Relaxed point defects in Ir2As3Sb3 (R-3)

Each is one defect in a periodic cell, named by the atoms that it adds and removes. Nearby atoms may have rearranged, and its site needn't be the most stable one. Unless it was free, the lattice is the bulk crystal's, which may come from another functional.

Ir in place of one As atom (As23Ir17Sb24, charge +3, atomic moments summing to 0.8 μB), relaxed in r2SCAN+rVV10:
64
Lattice="0 7.2649 10.2716 6.2916 -3.6325 10.2716 6.2916 3.6325 -10.2716" pbc="T T T"
Ir 6.294 3.623 -6.533
Sb 5.035 1.854 -5.107
Sb 8.461 3.426 -5.102
Sb 5.404 5.613 -5.106
As 8.458 1.27 -3.554
As 3.179 2.945 -3.559
As 5.323 0.61 -1.604
As 9.42 4.305 -1.61
Ir 3.162 1.802 -1.375
Ir 9.456 1.838 -1.37
Ir 6.248 7.22 -1.385
Sb 7.196 1.66 -0.062
Sb 4.128 3.906 -0.104
Sb 7.572 5.396 -0.059
Sb 3.086 0.73 1.003
Sb 10.394 2.307 1.019
Sb 5.354 7.809 1.032
Ir 6.291 3.639 1.373
As 10.422 0.132 2.535
As 1.194 1.812 2.537
As 7.253 8.956 2.529
As 5.1 1.816 2.563
As 8.439 3.501 2.603
As 5.341 5.557 2.608
Ir 6.256 -0.018 3.762
Ir 9.459 5.423 3.762
Ir 3.159 5.479 3.766
Sb 8.468 1.312 4.116
Sb 3.206 2.895 4.096
Sb 7.213 6.684 4.104
Sb 5.381 0.571 6.161
Sb 9.378 4.38 6.165
Sb 4.111 5.948 6.162
Ir 3.138 1.841 6.482
Ir 9.44 1.779 6.53
Ir 6.33 7.281 6.492
As 0.988 3.038 6.69
As 5.332 -1.705 7.726
As 7.248 1.675 7.709
As 4.122 3.758 7.672
As 7.486 5.449 7.7
As 11.372 5.458 7.702
As 2.16 7.136 7.732
Ir 10.338 2.407 8.759
Ir 6.283 3.638 8.878
Sb 7.202 -0.61 9.25
Sb 2.168 4.947 9.248
Sb 9.486 6.535 9.263
Sb 5.018 1.852 10.301
Sb 8.463 3.399 10.317
Sb 5.376 5.628 10.299
Ir 6.312 0.01 11.633
Ir 3.129 5.417 11.626
Ir 9.41 5.465 11.641
As 7.255 6.688 11.842
As 8.437 1.256 11.863
As 3.161 2.947 11.852
As 5.322 0.587 13.817
As 9.421 4.316 13.823
As 4.135 5.994 13.808
Sb 7.205 1.655 15.354
Sb 4.13 3.835 15.356
Sb 7.564 5.411 15.366
Ir 6.301 3.629 16.784

Ir in place of one As atom (As23Ir17Sb24, charge -3, atomic moments summing to 2.2 μB), loosely relaxed in r2SCAN+rVV10:
64
Lattice="0 7.2649 10.2716 6.2916 -3.6325 10.2716 6.2916 3.6325 -10.2716" pbc="T T T"
Ir 6.292 3.612 -6.528
Sb 5.026 1.84 -5.112
Sb 8.461 3.427 -5.098
Sb 5.387 5.581 -5.074
As 8.449 1.265 -3.547
As 3.19 2.953 -3.543
As 7.261 6.653 -3.548
As 5.328 0.605 -1.6
As 9.392 4.304 -1.608
Ir 3.173 1.791 -1.37
Ir 9.442 1.831 -1.366
Ir 6.367 7.313 -1.366
Sb 4.138 4.002 -0.182
Sb 7.19 1.674 -0.054
Sb 7.54 5.413 -0.061
Sb 3.1 0.749 1.006
Sb 10.397 2.302 1.011
Sb 5.308 7.782 0.952
Ir 6.285 3.637 1.376
As 10.427 0.125 2.521
As 1.19 1.791 2.532
As 7.234 8.934 2.499
As 5.091 1.84 2.58
As 8.453 3.506 2.585
As 5.318 5.551 2.593
Ir 6.246 -0.017 3.761
Ir 9.468 5.411 3.789
Ir 3.153 5.47 3.78
Sb 8.452 1.318 4.073
Sb 3.199 2.901 4.111
Sb 7.211 6.659 4.102
Sb 5.403 0.596 6.17
Sb 9.409 4.314 6.205
Sb 4.113 5.939 6.152
Ir 9.391 1.746 6.409
Ir 3.127 1.83 6.485
Ir 6.325 7.262 6.487
As 4.14 3.758 7.647
As 5.341 -1.709 7.75
As 7.309 1.704 7.707
As 7.484 5.422 7.672
As 2.179 7.146 7.725
As 11.404 5.441 7.751
Ir 10.287 2.529 8.771
Ir 6.264 3.638 8.885
Sb 2.225 4.985 9.249
Sb 7.222 -0.6 9.267
Sb 9.494 6.518 9.258
Sb 5.034 1.853 10.314
Sb 8.436 3.412 10.328
Sb 5.377 5.604 10.307
Ir 6.306 -0.01 11.64
Ir 3.151 5.433 11.643
Ir 9.392 5.479 11.642
As 7.243 6.682 11.849
As 8.433 1.262 11.869
As 3.186 2.948 11.876
As 5.325 0.574 13.83
As 9.382 4.301 13.795
As 4.134 5.973 13.821
Sb 7.204 1.646 15.368
Sb 4.129 3.808 15.369
Sb 7.552 5.413 15.371
Ir 6.298 3.63 16.782

Ir in place of one As atom (As23Ir17Sb24, charge -5, atomic moments summing to 0.7 μB), relaxed in r2SCAN+rVV10:
64
Lattice="0 7.2649 10.2716 6.2916 -3.6325 10.2716 6.2916 3.6325 -10.2716" pbc="T T T"
Ir 6.494 3.628 -6.442
Sb 4.977 1.951 -5.229
Sb 8.539 3.401 -5.04
As 7.21 6.632 -3.606
As 8.462 1.249 -3.524
As 3.2 2.977 -3.549
As 5.343 0.637 -1.618
As 9.406 4.3 -1.576
As 4.133 5.978 -1.607
Ir 3.158 1.811 -1.376
Ir 6.259 7.255 -1.388
Ir 9.453 1.837 -1.346
Sb 7.222 1.681 -0.038
Sb 4.124 3.83 -0.048
Sb 7.542 5.416 -0.046
Sb 3.112 0.727 1.001
Sb 5.366 7.923 0.995
Sb 10.448 2.082 1.15
Ir 6.287 3.653 1.376
As 7.359 -0.524 1.646
As 1.224 1.797 2.537
As 7.267 9.002 2.503
As 5.112 1.836 2.614
As 8.457 3.5 2.586
As 5.331 5.603 2.589
Ir 10.313 0.162 2.812
Ir 6.24 -0.01 3.798
Ir 9.463 5.425 3.769
Ir 3.143 5.471 3.756
Sb 8.456 1.326 4.1
Sb 3.239 2.913 4.134
Sb 7.22 6.711 4.097
Sb 11.558 1.905 5.012
Sb 9.352 4.359 6.136
Sb 4.112 5.961 6.123
Sb 5.368 0.592 6.159
Ir 3.13 1.84 6.517
Ir 9.387 1.807 6.503
Ir 6.303 7.285 6.464
As 7.233 1.692 7.682
As 4.115 3.781 7.652
As 7.46 5.451 7.662
As 11.378 5.454 7.716
As 2.164 7.143 7.732
As 5.327 -1.709 7.753
Ir 6.255 3.626 8.878
Sb 2.179 4.957 9.246
Sb 7.199 -0.597 9.259
Sb 9.493 6.531 9.276
Sb 5.017 1.823 10.323
Sb 8.43 3.39 10.291
Sb 5.429 5.648 10.33
Ir 6.34 0.022 11.628
Ir 3.151 5.415 11.617
Ir 9.332 5.382 11.574
As 8.459 1.255 11.855
As 3.19 2.957 11.872
As 5.324 0.6 13.786
As 9.391 4.309 13.752
As 4.157 5.961 13.807
Sb 7.2 1.647 15.352
Sb 4.125 3.818 15.354
Sb 7.57 5.418 15.353
Ir 6.298 3.633 16.782

Sb in place of one Ir atom (As24Ir15Sb25, charge +2), loosely relaxed in r2SCAN+rVV10:
64
Lattice="0 7.2649 10.2716 6.2916 -3.6325 10.2716 6.2916 3.6325 -10.2716" pbc="T T T"
Ir 6.29 3.609 -6.498
Sb 5.029 1.825 -5.111
Sb 8.471 3.414 -5.089
Sb 5.393 5.56 -5.04
As 3.193 2.942 -3.564
As 7.27 6.662 -3.535
As 9.327 4.279 -1.635
As 4.134 5.998 -1.611
Ir 3.189 1.775 -1.39
Ir 9.42 1.825 -1.38
Ir 6.258 7.256 -1.361
Sb 7.179 1.624 -0.054
Sb 4.177 3.808 -0.109
Sb 7.528 5.41 -0.036
Sb 3.118 0.71 0.997
Sb 10.216 2.205 1.041
Sb 5.373 7.854 1.019
Ir 6.293 3.619 1.37
As 2.379 4.998 1.574
As 7.246 8.958 2.526
As 10.393 0.09 2.559
As 5.116 1.808 2.579
As 8.405 3.506 2.646
As 5.361 5.568 2.604
As 1.352 1.674 2.674
Ir 6.26 -0.026 3.767
As 11.558 4.232 3.784
Ir 9.437 5.421 3.789
Ir 3.195 5.479 3.789
Sb 8.46 1.298 4.127
Sb 7.206 6.691 4.119
Sb 3.285 2.913 4.153
Sb 5.356 0.574 6.132
Sb 9.363 4.357 6.172
Sb 4.119 5.948 6.173
Ir 3.123 1.829 6.497
Ir 9.425 1.781 6.492
Ir 6.322 7.268 6.493
As 8.446 8.516 6.714
As 7.237 1.735 7.603
As 5.308 -1.717 7.697
As 4.112 3.761 7.666
As 7.477 5.45 7.679
As 11.393 5.455 7.725
As 2.156 7.128 7.737
As 5.327 7.823 8.668
Ir 6.286 3.639 8.866
Sb 7.253 -0.597 9.022
Sb 9.498 6.523 9.244
Sb 2.169 4.957 9.255
Sb 4.876 1.955 10.196
Sb 8.465 3.456 10.281
Sb 5.379 5.594 10.315
Ir 3.128 5.418 11.63
Ir 9.41 5.46 11.624
Sb 6.351 0.006 11.665
As 3.144 2.962 11.873
As 7.251 6.645 11.858
As 9.406 4.303 13.803
As 4.136 5.971 13.804
Sb 7.231 1.652 15.396
Sb 4.131 3.819 15.352
Sb 7.555 5.393 15.359
Ir 6.297 3.622 16.779

Sb in place of one Ir atom (As24Ir15Sb25, charge +4, atomic moments summing to 1.3 μB), relaxed in r2SCAN+rVV10:
64
Lattice="0 7.2649 10.2716 6.2916 -3.6325 10.2716 6.2916 3.6325 -10.2716" pbc="T T T"
Ir 6.287 3.621 -6.506
Sb 5.036 1.83 -5.106
Sb 8.477 3.417 -5.084
Sb 5.396 5.551 -5.028
As 3.197 2.95 -3.567
As 7.269 6.669 -3.532
As 5.326 0.573 -1.612
As 9.309 4.278 -1.65
As 4.137 6.007 -1.609
Ir 3.188 1.787 -1.38
Ir 9.436 1.841 -1.377
Ir 6.261 7.264 -1.363
Sb 7.175 1.632 -0.058
Sb 4.191 3.813 -0.117
Sb 7.524 5.415 -0.039
Sb 3.131 0.704 0.991
Sb 10.202 2.21 1.043
Sb 5.379 7.867 1.019
Ir 6.298 3.625 1.373
As 2.408 5.02 1.566
As 7.252 8.958 2.531
As 10.396 0.085 2.572
As 5.12 1.817 2.583
As 8.405 3.514 2.649
As 5.368 5.578 2.603
As 1.37 1.656 2.686
Ir 6.26 -0.017 3.769
As 11.546 4.237 3.806
Ir 9.446 5.422 3.781
Ir 3.185 5.483 3.783
Sb 8.461 1.309 4.135
Sb 7.21 6.692 4.124
Sb 3.301 2.929 4.159
Sb 5.36 0.586 6.132
Sb 9.367 4.366 6.181
Sb 4.122 5.964 6.165
Ir 3.123 1.839 6.496
Ir 9.426 1.79 6.498
Ir 6.325 7.271 6.495
As 8.444 8.517 6.724
As 7.242 1.76 7.6
As 5.3 -1.721 7.692
As 4.111 3.773 7.664
As 7.478 5.462 7.684
As 11.395 5.466 7.73
As 2.162 7.136 7.734
Ir 6.292 3.648 8.869
Sb 7.263 -0.58 8.991
Sb 9.503 6.533 9.247
Sb 2.169 4.968 9.256
Sb 4.847 1.975 10.165
Sb 8.473 3.483 10.272
Sb 5.385 5.613 10.314
Ir 3.137 5.416 11.633
Ir 9.413 5.474 11.629
Sb 6.37 0.024 11.689
As 3.136 2.973 11.885
As 7.252 6.657 11.864
As 9.411 4.313 13.807
As 4.14 5.979 13.809
Sb 7.244 1.67 15.404
Sb 4.13 3.829 15.356
Sb 7.557 5.4 15.355
Ir 6.298 3.632 16.783

Sb in place of one Ir atom (As24Ir15Sb25, charge +3, atomic moments summing to 0.7 μB), relaxed in r2SCAN+rVV10:
64
Lattice="0 7.2649 10.2716 6.2916 -3.6325 10.2716 6.2916 3.6325 -10.2716" pbc="T T T"
Ir 6.292 3.612 -6.498
Sb 5.035 1.826 -5.106
Sb 8.471 3.409 -5.081
Sb 5.392 5.558 -5.034
As 3.193 2.94 -3.571
As 7.269 6.66 -3.533
As 9.319 4.278 -1.641
As 4.138 5.995 -1.613
Ir 3.195 1.776 -1.394
Ir 9.435 1.83 -1.373
Ir 6.261 7.252 -1.36
Sb 7.176 1.622 -0.056
Sb 4.187 3.802 -0.119
Sb 7.526 5.408 -0.035
Sb 3.122 0.709 0.991
Sb 10.198 2.202 1.043
Sb 5.378 7.853 1.021
Ir 6.294 3.617 1.37
As 2.401 5.007 1.562
As 9.422 6.602 1.603
As 7.247 8.958 2.53
As 10.404 0.083 2.566
As 5.113 1.807 2.578
As 8.402 3.512 2.65
As 5.359 5.564 2.608
As 1.353 1.669 2.669
Ir 6.258 -0.028 3.765
As 11.544 4.23 3.787
Ir 9.433 5.421 3.788
Ir 3.175 5.474 3.784
Sb 8.459 1.3 4.13
Sb 7.204 6.691 4.121
Sb 3.284 2.913 4.153
Sb 5.355 0.573 6.132
Sb 9.369 4.355 6.176
Sb 4.119 5.951 6.162
Ir 3.123 1.829 6.496
Ir 9.423 1.778 6.495
Ir 6.323 7.264 6.493
As 8.443 8.514 6.725
As 7.237 1.726 7.611
As 5.305 -1.718 7.692
As 4.118 3.761 7.658
As 7.476 5.448 7.679
As 11.392 5.453 7.73
As 2.161 7.128 7.73
As 5.329 7.822 8.663
Ir 6.289 3.638 8.866
Sb 7.26 -0.608 9.021
Sb 2.172 4.958 9.249
Sb 9.498 6.524 9.242
Sb 4.849 1.966 10.19
Sb 8.47 3.47 10.271
Sb 5.382 5.6 10.315
Ir 3.128 5.419 11.629
Ir 9.417 5.465 11.626
Sb 6.361 0.021 11.674
As 7.253 6.647 11.859
As 9.408 4.305 13.808
As 4.134 5.973 13.806
Sb 7.226 1.652 15.402
Sb 4.125 3.823 15.359
Sb 7.55 5.39 15.357
Ir 6.293 3.621 16.785

Sb in place of one Ir atom (As24Ir15Sb25, charge +5, atomic moments summing to 0.6 μB), relaxed in r2SCAN+rVV10:
64
Lattice="0 7.2649 10.2716 6.2916 -3.6325 10.2716 6.2916 3.6325 -10.2716" pbc="T T T"
Ir 6.29 3.623 -6.514
Sb 5.04 1.837 -5.103
Sb 8.472 3.414 -5.08
Sb 5.397 5.549 -5.026
As 3.2 2.951 -3.568
As 8.442 1.256 -3.539
As 7.266 6.661 -3.527
As 9.303 4.277 -1.654
As 5.329 0.572 -1.611
As 4.139 6.004 -1.609
Ir 3.192 1.787 -1.381
Ir 9.448 1.845 -1.371
Ir 6.262 7.262 -1.361
Sb 7.174 1.634 -0.06
Sb 4.187 3.813 -0.114
Sb 7.518 5.409 -0.04
Sb 3.137 0.703 0.989
Sb 10.198 2.215 1.041
Sb 5.382 7.859 1.023
Ir 6.297 3.623 1.373
As 2.41 5.026 1.566
As 9.416 6.608 1.608
As 7.252 8.953 2.535
As 10.402 0.084 2.574
As 5.121 1.815 2.584
As 8.407 3.515 2.645
As 5.363 5.571 2.61
As 1.369 1.655 2.68
Ir 6.258 -0.027 3.762
As 11.537 4.236 3.807
Ir 9.44 5.423 3.78
Ir 3.165 5.48 3.782
Sb 8.459 1.31 4.138
Sb 7.205 6.691 4.127
Sb 3.302 2.929 4.159
Sb 5.358 0.585 6.127
Sb 9.374 4.364 6.183
Sb 4.127 5.969 6.158
Ir 3.122 1.837 6.495
Ir 9.428 1.789 6.499
Ir 6.326 7.277 6.497
As 7.245 1.747 7.603
As 5.302 -1.715 7.687
As 4.116 3.769 7.656
As 7.477 5.465 7.684
As 11.394 5.465 7.732
As 2.169 7.136 7.727
Ir 6.3 3.646 8.859
Sb 7.269 -0.583 8.995
Sb 2.173 4.966 9.247
Sb 9.503 6.536 9.245
Sb 4.824 1.988 10.151
Sb 8.478 3.491 10.265
Sb 5.391 5.616 10.312
Ir 3.14 5.413 11.631
Ir 9.42 5.478 11.63
Sb 6.378 0.027 11.702
As 7.258 6.663 11.858
As 9.414 4.315 13.812
As 4.133 5.982 13.814
Sb 7.235 1.664 15.412
Sb 4.124 3.833 15.365
Sb 7.56 5.401 15.359
Ir 6.296 3.632 16.79

As in place of one Ir atom (As25Ir15Sb24, charge +2), relaxed in r2SCAN+rVV10:
64
Lattice="0 7.2649 10.2716 6.2916 -3.6325 10.2716 6.2916 3.6325 -10.2716" pbc="T T T"
As 6.275 3.627 -6.548
As 8.475 1.257 -3.546
As 3.156 2.961 -3.534
As 7.267 6.677 -3.539
As 5.335 0.612 -1.602
As 9.403 4.31 -1.606
As 4.145 5.982 -1.599
Ir 3.173 1.792 -1.373
Ir 9.45 1.846 -1.372
Ir 6.265 7.256 -1.37
Sb 7.205 1.66 -0.056
Sb 4.131 3.825 -0.059
Sb 7.555 5.411 -0.05
Sb 3.108 0.731 0.997
Sb 10.372 2.327 1.004
Sb 5.371 7.845 0.997
Ir 6.295 3.632 1.371
As 10.264 0.162 2.469
As 1.288 1.912 2.477
As 7.302 8.814 2.464
As 5.11 1.821 2.581
As 8.452 3.522 2.589
As 5.317 5.565 2.585
Ir 6.267 -0.006 3.773
Ir 9.461 5.428 3.77
Ir 3.153 5.47 3.765
Sb 8.426 1.371 4.142
Sb 3.259 2.916 4.14
Sb 7.197 6.63 4.12
Sb 2.299 -0.232 5.217
Sb 11.637 2.115 5.215
Sb 4.925 9.028 5.195
Sb 5.396 0.584 6.172
Sb 9.375 4.379 6.156
Sb 4.1 5.944 6.154
Ir 3.152 1.844 6.501
Ir 9.415 1.804 6.506
Ir 6.319 7.273 6.485
As 5.335 -1.707 7.737
As 7.257 1.703 7.69
As 4.138 3.764 7.674
As 7.474 5.448 7.681
As 11.393 5.459 7.73
As 2.158 7.139 7.738
Ir 6.291 3.636 8.882
Sb 7.205 -0.597 9.239
Sb 2.181 4.957 9.239
Sb 9.492 6.54 9.239
Sb 5.033 1.856 10.284
Sb 8.453 3.427 10.294
Sb 5.384 5.613 10.281
Ir 6.312 0.009 11.616
Ir 3.148 5.416 11.611
Ir 9.397 5.467 11.609
As 7.242 6.666 11.843
As 8.453 1.27 11.852
As 3.191 2.947 11.861
As 5.332 0.636 13.803
As 9.347 4.288 13.766
As 4.181 5.954 13.781
Sb 7.213 1.658 15.367
Sb 4.134 3.816 15.36
Sb 7.54 5.409 15.365
Ir 6.296 3.631 16.783

As in place of one Ir atom (As25Ir15Sb24, charge +4), relaxed in r2SCAN+rVV10:
64
Lattice="0 7.2649 10.2716 6.2916 -3.6325 10.2716 6.2916 3.6325 -10.2716" pbc="T T T"
Ir 6.29 3.631 -6.518
Sb 5.041 1.844 -5.108
Sb 8.47 3.427 -5.091
Sb 5.393 5.57 -5.046
As 3.191 2.951 -3.566
As 8.443 1.267 -3.536
As 7.265 6.663 -3.534
As 5.33 0.578 -1.61
As 9.344 4.289 -1.632
As 4.146 5.995 -1.608
Ir 3.183 1.792 -1.384
Ir 9.464 1.842 -1.365
Ir 6.268 7.257 -1.36
Sb 7.189 1.635 -0.055
Sb 4.18 3.811 -0.107
Sb 7.538 5.412 -0.035
Sb 3.107 0.718 0.994
Sb 10.262 2.227 1.043
Sb 5.382 7.863 1.02
Ir 6.297 3.624 1.371
As 2.345 4.977 1.562
As 7.251 8.966 2.526
As 10.392 0.095 2.562
As 1.297 1.723 2.636
As 5.101 1.813 2.575
As 8.42 3.519 2.639
As 5.351 5.573 2.605
As 11.548 4.227 3.725
Ir 6.254 -0.017 3.765
Ir 9.446 5.424 3.777
Ir 3.152 5.478 3.776
Sb 8.46 1.315 4.133
Sb 3.264 2.919 4.144
Sb 7.207 6.693 4.124
Sb 5.362 0.575 6.146
Sb 9.385 4.362 6.177
Sb 4.126 5.964 6.155
Ir 3.129 1.839 6.499
Ir 9.43 1.784 6.498
Ir 6.327 7.281 6.497
As 7.252 1.716 7.636
As 5.319 -1.713 7.701
As 4.127 3.763 7.665
As 7.483 5.464 7.682
As 11.401 5.461 7.737
As 2.167 7.135 7.726
Ir 6.304 3.644 8.864
Sb 7.253 -0.596 9.092
Sb 2.18 4.964 9.246
Sb 9.508 6.534 9.248
Sb 4.903 1.947 10.219
Sb 8.483 3.463 10.277
Sb 5.388 5.618 10.311
Ir 3.138 5.425 11.629
Ir 9.414 5.47 11.628
As 6.343 0.024 11.697
As 3.142 2.974 11.865
As 7.253 6.665 11.858
As 9.409 4.312 13.812
As 4.135 5.984 13.811
Sb 7.214 1.66 15.391
Sb 4.128 3.833 15.362
Sb 7.555 5.403 15.359
Ir 6.297 3.631 16.788

As in place of one Ir atom (As25Ir15Sb24, charge +5, atomic moments summing to 0.7 μB), relaxed in r2SCAN+rVV10:
64
Lattice="0 7.2649 10.2716 6.2916 -3.6325 10.2716 6.2916 3.6325 -10.2716" pbc="T T T"
Ir 6.285 3.638 -6.528
Sb 5.041 1.842 -5.109
Sb 8.47 3.424 -5.09
Sb 5.391 5.564 -5.041
As 3.193 2.95 -3.564
As 8.445 1.258 -3.537
As 7.263 6.662 -3.533
As 5.332 0.577 -1.613
As 9.326 4.282 -1.645
As 4.136 5.997 -1.602
Ir 3.186 1.788 -1.378
Ir 9.464 1.847 -1.367
Ir 6.263 7.257 -1.361
Sb 7.185 1.634 -0.057
Sb 4.175 3.809 -0.103
Sb 7.53 5.408 -0.038
Sb 3.121 0.71 0.995
Sb 10.261 2.239 1.035
Sb 5.381 7.86 1.021
Ir 6.297 3.622 1.375
As 2.345 4.984 1.572
As 7.248 8.96 2.529
As 10.391 0.096 2.568
As 5.111 1.815 2.585
As 8.425 3.514 2.634
As 5.354 5.573 2.604
As 1.323 1.704 2.651
As 11.554 4.228 3.733
Ir 6.254 -0.024 3.765
Ir 9.452 5.42 3.77
Ir 3.149 5.479 3.772
Sb 8.453 1.317 4.138
Sb 7.208 6.689 4.123
Sb 3.285 2.929 4.154
Sb 5.364 0.584 6.139
Sb 9.379 4.362 6.176
Sb 4.129 5.965 6.151
Ir 3.123 1.838 6.497
Ir 9.426 1.786 6.501
Ir 6.329 7.279 6.495
As 7.249 1.734 7.624
As 5.318 -1.712 7.695
As 4.123 3.766 7.663
As 7.479 5.462 7.684
As 11.394 5.461 7.732
As 2.168 7.134 7.725
Ir 6.301 3.642 8.873
Sb 7.258 -0.583 9.066
Sb 2.175 4.963 9.245
Sb 9.505 6.535 9.246
Sb 4.877 1.951 10.194
Sb 8.479 3.475 10.281
Sb 5.389 5.62 10.313
Ir 3.137 5.418 11.629
Ir 9.419 5.479 11.63
As 6.361 0.013 11.707
As 3.138 2.977 11.873
As 7.254 6.663 11.861
As 9.409 4.315 13.81
As 4.133 5.982 13.813
Sb 7.218 1.663 15.4
Sb 4.132 3.831 15.361
Sb 7.558 5.402 15.361
Ir 6.297 3.631 16.792

One interstitial As atom (As49Ir32Sb48, charge +3), relaxed in r2SCAN+rVV10:
129
Lattice="0 0 -15.4075 0 -14.5298 -5.1358 -12.5832 7.2649 -5.1358" pbc="T T T"
Ir -12.554 -3.629 -24.32
As -11.41 -5.481 -23.169
As -8.424 -8.568 -22.163
Ir -12.571 -7.263 -21.914
Sb -9.418 -4.365 -21.626
Sb -5.007 -9.158 -20.593
Sb -11.679 -1.961 -20.592
Sb -11.329 1.778 -20.584
Sb -10.391 -7.45 -20.506
Sb -2.167 -12.233 -19.522
Sb -7.228 -6.931 -19.527
Sb -8.489 -1.279 -19.526
As -6.913 -4.183 -19.336
Ir -3.14 -5.488 -19.191
Ir -9.347 -5.371 -19.185
Ir -6.267 0.011 -19.18
Ir -9.447 5.417 -19.192
As -3.095 -7.963 -18.953
As -11.594 -4.215 -18.952
As -9.405 2.952 -18.95
As -5.057 -1.778 -17.993
As -11.614 5.335 -18.009
As -4.119 -11.047 -17.947
As -5.218 -5.651 -17.949
As -10.472 -0.074 -17.927
As -7.263 -9.124 -17.834
As -8.682 -3.375 -17.808
As -0.965 -10.312 -17.002
As -9.455 -6.59 -16.994
As -2.129 -4.917 -17.014
As -7.259 0.611 -17.01
Ir -6.329 -3.644 -16.874
Ir -9.432 -9.065 -16.754
Ir -3.125 -9.113 -16.765
Ir -9.416 1.804 -16.76
Sb -3.055 -0.723 -16.41
Sb -11.67 3.052 -16.428
Sb -5.386 -7.984 -16.349
Sb -10.626 -2.132 -16.279
Sb -2.174 -7.065 -15.451
Sb -11.324 -5.487 -15.452
Sb -0.902 -12.563 -15.362
Sb -7.559 -5.419 -15.366
Sb -4.136 -3.833 -15.387
Sb -7.209 -1.642 -15.379
Sb -5.373 1.64 -15.445
Sb -8.456 3.83 -15.441
Sb -3.202 -10.183 -14.381
Sb -8.492 -8.585 -14.36
Sb -0.917 -3.042 -14.386
Sb -9.48 0.752 -14.367
Ir -3.177 -1.804 -14.051
Ir -6.266 -7.264 -14.047
Ir -0.012 -7.262 -14.025
Ir -9.457 -1.835 -14.039
Ir -12.554 3.647 -14.048
Ir -6.286 3.611 -14.019
As -4.154 -5.984 -13.812
As -9.403 -4.306 -13.809
As -5.323 -0.608 -13.804
As -10.441 4.92 -13.804
As -5.097 -9.098 -12.857
As -2.147 0.11 -12.868
As -11.404 1.803 -12.875
As -1.211 -9.073 -12.82
As -10.437 -7.387 -12.799
As -0.975 -5.327 -12.81
As -11.622 -1.938 -12.845
As -7.477 1.817 -12.791
As -2.151 -12.183 -11.864
As -7.26 -6.674 -11.86
As -3.182 -2.954 -11.863
As -8.434 -1.28 -11.855
Ir -0.034 -10.9 -11.622
Ir -9.412 -5.467 -11.634
Ir -3.142 -5.419 -11.634
Ir -12.58 -0.003 -11.648
Ir -6.317 -0.018 -11.628
Sb -3.088 -7.991 -11.287
Sb -11.663 -4.233 -11.287
Sb -4.109 1.308 -11.288
Sb -9.398 2.886 -11.287
Sb -5.379 -5.607 -10.309
Sb -8.454 -3.436 -10.307
Sb -5.034 -1.865 -10.305
Sb -11.682 5.28 -10.304
Sb -4.126 -11.102 -10.231
Sb -7.202 -8.929 -10.234
Sb -1.262 -1.776 -10.23
Sb -10.414 -0.203 -10.227
Sb -9.486 -6.541 -9.258
Sb -2.178 -4.954 -9.251
Sb -0.933 -10.328 -9.229
Sb -7.205 0.581 -9.245
Ir -3.168 -9.068 -8.914
Ir -6.292 -3.639 -8.886
Ir -9.457 1.831 -8.911
Ir -3.144 1.78 -8.912
Ir -12.582 7.264 -8.898
As -5.318 -7.867 -8.684
As -10.436 -2.356 -8.678
As -3.114 -0.688 -8.672
As -11.613 3.03 -8.672
As -0.964 -12.616 -7.666
As -2.146 -7.144 -7.745
As -7.47 -5.445 -7.67
As -4.139 -3.764 -7.667
As -7.26 -1.71 -7.667
As -5.319 1.7 -7.738
As -8.442 3.75 -7.737
As -3.162 -10.231 -6.739
As -0.974 -3.035 -6.736
As -9.474 0.682 -6.731
Ir -3.133 -12.692 -6.492
Ir -6.308 -7.305 -6.503
Ir -9.438 -1.787 -6.489
Ir -3.129 -1.842 -6.491
Ir -6.288 3.629 -6.516
Sb -4.102 -5.959 -6.171
Sb -5.377 -0.59 -6.157
Sb -10.402 4.949 -6.164
Sb -2.17 0.194 -5.178
Sb -1.248 -9.049 -5.099
Sb -0.902 -5.29 -5.103
Sb -7.548 1.861 -5.096
Sb -3.191 -2.903 -4.118
As -4.143 1.276 -3.54
As -1.179 -1.803 -2.536
Ir -0.028 -3.64 -1.359
